Relaxed structures: Tl3Br2I

Films of Tl3Br2I with (11-20) faces were cut to different thicknesses. Each has the bulk's composition, and bare surfaces. Indices refer to the conventional cell of the ordered crystal (P-6m2). The in-plane lattice was held at the bulk's, and all atoms relaxed.

The (11-20) surface of Tl3Br2I (P-6m2), 4.5 Å film, relaxed in PBEsol (GPAW):
12
Lattice="12.3578 0 0 0 7.8525 0 0 0 15.2704" pbc="T T F"
I 0 3.853 6.534
Tl 2.062 6.616 6.528
Tl 10.296 6.616 6.528
Tl 6.179 6.748 6.515
Br 4.1 1.171 7.089
Br 8.258 1.171 7.089
Br 4.1 5.098 8.181
Br 8.258 5.098 8.181
Tl 2.062 2.689 8.742
Tl 10.296 2.689 8.742
I 0 7.779 8.737
Tl 6.179 2.822 8.756

The (11-20) surface of Tl3Br2I (P-6m2), 6.8 Å film, relaxed in PBEsol (GPAW):
18
Lattice="12.3578 0 0 0 7.8525 0 0 0 17.5408" pbc="T T F"
I 0 3.945 6.501
Tl 6.179 6.784 6.496
Tl 2.178 6.507 6.576
Tl 10.18 6.507 6.576
Br 4.186 1.121 6.726
Br 8.172 1.121 6.726
Tl 6.179 2.579 8.77
Tl 2.166 2.687 8.77
Tl 10.192 2.687 8.77
Br 4.055 5.407 8.77
Br 8.302 5.407 8.77
I 0 7.789 8.77
Br 4.186 1.121 10.814
Br 8.172 1.121 10.814
I 0 3.945 11.04
Tl 2.178 6.507 10.965
Tl 10.18 6.507 10.965
Tl 6.179 6.784 11.045

The (11-20) surface of Tl3Br2I (P-6m2), 9.1 Å film, relaxed in PBEsol (GPAW):
24
Lattice="12.3578 0 0 0 7.8525 0 0 0 19.8113" pbc="T T F"
Tl 2.198 6.511 6.481
Tl 10.16 6.511 6.481
Tl 6.179 6.727 6.488
I 0 3.967 6.602
Br 4.193 1.121 6.982
Br 8.165 1.121 6.982
Br 4.118 5.281 8.534
Br 8.24 5.281 8.534
I 0 7.837 8.515
Tl 2.166 2.678 8.794
Tl 10.192 2.678 8.794
Tl 6.179 2.64 8.896
Tl 6.179 6.566 10.915
Tl 2.166 6.604 11.017
Tl 10.192 6.604 11.017
Br 4.118 1.354 11.278
Br 8.24 1.354 11.278
I 0 3.91 11.296
Br 4.193 5.047 12.829
Br 8.165 5.047 12.829
I 0 0.041 13.21
Tl 2.198 2.584 13.331
Tl 10.16 2.584 13.331
Tl 6.179 2.801 13.323
